Relaxed crystal structures

CrHfNSe2 (R-3m), relaxed in r2SCAN+rVV10:
{"group": "R-3m", "cell": {"a": 3.612, "c": 46.439}, "sites": [["Cr", "6c", 0, 0, 0.0617], ["Hf", "6c", 0, 0, 0.1389], ["N", "6c", 0, 0, 0.1854], ["Se", "6c", 0, 0, 0.3002], ["Se", "6c", 0, 0, 0.429]]}

ScHfNSe2 (R-3m), no spin, relaxed in r2SCAN+rVV10:
{"group": "R-3m", "cell": {"a": 3.7, "c": 48.116}, "sites": [["Sc", "6c", 0, 0, 0.0618], ["Hf", "6c", 0, 0, 0.1405], ["N", "6c", 0, 0, 0.1846], ["Se", "6c", 0, 0, 0.301], ["Se", "6c", 0, 0, 0.4328]]}

CrHfNSe2 (P-1), relaxed in r2SCAN+rVV10:
{"group": "P-1", "cell": {"a": 6.26, "b": 6.259, "c": 15.349, "alpha": 93.9, "beta": 82.19, "gamma": 120}, "sites": [["Cr", "2i", 0.3381, 0.6667, 0.9856], ["Cr", "2i", 0.2679, 0.6667, 0.1967], ["Cr", "2i", 0.9388, 0, 0.1833], ["Se", "2i", 0.296, -0.0226, 0.0937], ["Se", "2i", 0.9914, 0.3499, 0.0938], ["Se", "2i", 0.6189, 0.6729, 0.0937], ["Se", "2i", 0.581, 0.0075, 0.2824], ["Se", "2i", 0.8986, 0.6678, 0.2824], ["Se", "2i", 0.2381, 0.3249, 0.2824], ["Hf", "2i", 0.8608, -0.0009, 0.4153], ["Hf", "2i", 0.1954, 0.6667, 0.4162], ["Hf", "2i", 0.5285, 0.334, 0.4143], ["N", "2i", 0.188, 0.0009, 0.4429], ["N", "2i", 0.8515, 0.3347, 0.4425], ["N", "2i", 0.5178, 0.6644, 0.4426]]}

CrHfNSe2 (C2/m), relaxed in r2SCAN+rVV10:
{"group": "C2/m", "cell": {"a": 6.222, "b": 10.896, "c": 15.364, "beta": 90.41}, "sites": [["Cr", "4g", 0, 0.3442, 0], ["Cr", "8j", 0.6637, 0.3388, 0.1937], ["Se", "4i", 0.308, 0, 0.093], ["Se", "8j", 0.3316, 0.3149, 0.0957], ["Se", "4i", -0.0106, 0, 0.2864], ["Se", "8j", 0.0013, 0.3343, 0.2834], ["Hf", "4i", 0.6649, 0, 0.4155], ["Hf", "8j", 0.6654, 0.3336, 0.4164], ["N", "4i", 0.333, 0, 0.4428], ["N", "8j", 0.3304, 0.3339, 0.4435]]}

CrHfNSe2 (P3), relaxed in r2SCAN+rVV10:
{"group": "P3", "cell": {"a": 6.258, "c": 30.869}, "sites": [["Se", "3d", 0.6621, 0.0004, 0], ["Cr", "1a", 0, 0, 0.0457], ["Cr", "1b", "1/3", "2/3", 0.0494], ["Cr", "1c", "2/3", "1/3", 0.0496], ["Se", "3d", 0.3276, -0.0006, 0.0934], ["Cr", "1a", 0, 0, 0.1461], ["Se", "3d", 0.6776, 0.0069, 0.1934], ["Cr", "1a", 0, 0, 0.2447], ["Cr", "1b", "1/3", "2/3", 0.2358], ["Cr", "1c", "2/3", "1/3", 0.2403], ["Se", "3d", 0.3407, -0.005, 0.2857], ["Cr", "1b", "1/3", "2/3", 0.3363], ["Se", "3d", 0.6629, -0.0117, 0.3837], ["Cr", "1a", 0, 0, 0.4308], ["Cr", "1b", "1/3", "2/3", 0.4352], ["Cr", "1c", "2/3", "1/3", 0.4257], ["Se", "3d", 0.3411, 0.0148, 0.4756], ["Cr", "1c", "2/3", "1/3", 0.5291], ["Se", "3d", 0.666, -0.0035, 0.5707], ["Hf", "1a", 0, 0, 0.6324], ["Hf", "1b", "1/3", "2/3", 0.6325], ["Hf", "1c", "2/3", "1/3", 0.6334], ["N", "3d", 0.3313, -0.0019, 0.649], ["N", "1a", 0, 0, 0.7059], ["N", "1b", "1/3", "2/3", 0.7059], ["N", "1c", "2/3", "1/3", 0.7057], ["Hf", "3d", 0.3325, -0.0008, 0.7166], ["Se", "3d", 0.6667, 0.0001, 0.7856], ["Hf", "3d", 0.3335, 0, 0.8468], ["N", "1a", 0, 0, 0.8629], ["N", "1b", "1/3", "2/3", 0.863], ["N", "1c", "2/3", "1/3", 0.863], ["N", "3d", 0.3328, 0, 0.9197], ["Hf", "1a", 0, 0, 0.9303], ["Hf", "1b", "1/3", "2/3", 0.9306], ["Hf", "1c", "2/3", "1/3", 0.9306]]}

CrHfNSe2 (P21/m), relaxed in r2SCAN+rVV10:
{"group": "P2_1/m", "cell": {"a": 6.26, "b": 3.613, "c": 46.143, "beta": 92.84}, "sites": [["Cr", "2e", 0.2668, 0.25, 0.9973], ["Cr", "2e", 0.2626, 0.25, 0.0653], ["Cr", "2e", 0.2717, 0.25, 0.1319], ["Cr", "2e", 0.7974, 0.75, 0.1283], ["Cr", "2e", 0.3264, 0.25, 0.2518], ["Cr", "2e", 0.8259, 0.75, 0.252], ["Se", "2e", 0.5865, 0.25, 0.0326], ["Se", "2e", 0.0974, 0.75, 0.0304], ["Se", "2e", 0.9436, 0.25, 0.0961], ["Se", "2e", 0.437, 0.75, 0.0966], ["Se", "2e", 0.6309, 0.25, 0.157], ["Se", "2e", 0.124, 0.75, 0.1604], ["Se", "2e", 0.9816, 0.25, 0.2233], ["Se", "2e", 0.483, 0.75, 0.2231], ["Se", "2e", 0.6718, 0.25, 0.2862], ["Se", "2e", 0.1721, 0.75, 0.2861], ["Se", "2e", 0.724, 0.25, 0.4288], ["Se", "2e", 0.224, 0.75, 0.4288], ["Hf", "2e", 0.3544, 0.25, 0.3297], ["Hf", "2e", 0.8545, 0.75, 0.3297], ["Hf", "2e", 0.0416, 0.25, 0.3856], ["Hf", "2e", 0.5415, 0.75, 0.3856], ["Hf", "2e", 0.0731, 0.25, 0.472], ["Hf", "2e", 0.5731, 0.75, 0.472], ["N", "2e", 0.0245, 0.25, 0.3388], ["N", "2e", 0.5245, 0.75, 0.3388], ["N", "2e", 0.3715, 0.25, 0.3765], ["N", "2e", 0.8715, 0.75, 0.3765], ["N", "2e", 0.4098, 0.25, 0.4812], ["N", "2e", 0.9098, 0.75, 0.4812]]}

CrHfNSe2 (P21/m), relaxed in r2SCAN+rVV10:
{"group": "P2_1/m", "cell": {"a": 6.234, "b": 3.62, "c": 15.47, "beta": 81.68}, "sites": [["Cr", "2e", 0.2632, 0.25, 0.9951], ["Cr", "2e", 0.1766, 0.25, 0.1971], ["Se", "2e", 0.5461, 0.25, 0.0938], ["Se", "2e", 0.0526, 0.75, 0.0934], ["Se", "2e", 0.8197, 0.25, 0.2868], ["Se", "2e", 0.329, 0.75, 0.2795], ["Hf", "2e", 0.1085, 0.25, 0.4163], ["Hf", "2e", 0.6201, 0.75, 0.4148], ["N", "2e", 0.437, 0.25, 0.4406], ["N", "2e", 0.9382, 0.75, 0.4449]]}

CrHfNSe2 (P-3m1), relaxed in r2SCAN+rVV10:
{"group": "P-3m1", "cell": {"a": 3.611, "c": 15.651}, "sites": [["Hf", "2d", "1/3", "2/3", 0.0824], ["N", "2d", "2/3", "1/3", 0.0556], ["Se", "2c", 0, 0, 0.2106], ["Cr", "2d", "1/3", "2/3", 0.3115], ["Se", "2d", "2/3", "1/3", 0.3966]]}

CrHfNSe2 (P321), relaxed in r2SCAN+rVV10:
{"group": "P321", "cell": {"a": 6.274, "c": 30.383}, "sites": [["Se", "3e", 0.3209, 0, 0], ["Cr", "2c", 0, 0, 0.0509], ["Cr", "2d", "1/3", "2/3", 0.0437], ["Se", "6g", 0.6577, -0.0235, 0.0938], ["Cr", "2d", "2/3", "1/3", 0.1267], ["Se", "6g", 0.3402, 0.0074, 0.1874], ["Cr", "2c", 0, 0, 0.2309], ["Cr", "2d", "1/3", "2/3", 0.2307], ["Cr", "2d", "2/3", "1/3", 0.2349], ["Se", "6g", 0.6663, -0.0047, 0.2833], ["Hf", "2c", 0, 0, 0.3502], ["Hf", "2d", "1/3", "2/3", 0.3502], ["Hf", "2d", "2/3", "1/3", 0.3504], ["N", "6g", 0.334, 0.0007, 0.3634], ["N", "2c", 0, 0, 0.4207], ["N", "2d", "1/3", "2/3", 0.4207], ["N", "2d", "2/3", "1/3", 0.4208], ["Hf", "6g", 0.3333, 0, 0.4345], ["Se", "3f", 0.6667, 0, 0.5]]}

CrHfNSe2 (P21/m), relaxed in r2SCAN+rVV10:
{"group": "P2_1/m", "cell": {"a": 6.281, "b": 7.228, "c": 15.41, "beta": 90.01}, "sites": [["Cr", "2e", 0.0069, 0.25, 0.0022], ["Cr", "2e", 0.6632, 0.25, 0.8069], ["Cr", "4f", 0.1695, 0.5039, 0.8091], ["Hf", "2e", 0.3272, 0.25, 0.4135], ["Hf", "2e", 0.6566, 0.25, 0.5825], ["Hf", "4f", 0.1685, 0.5018, 0.5821], ["N", "2e", 0.324, 0.25, 0.5544], ["N", "2e", 0.6576, 0.25, 0.4436], ["N", "4f", 0.166, 0.5048, 0.4424], ["Se", "2e", 0.0013, 0.25, 0.2879], ["Se", "2e", 0.3333, 0.25, 0.8972], ["Se", "2e", 0.6866, 0.25, 0.0966], ["Se", "2e", 0.9985, 0.25, 0.7154], ["Se", "4f", 0.153, 0.5133, 0.0961], ["Se", "4f", 0.4972, 0.0028, 0.2857]]}
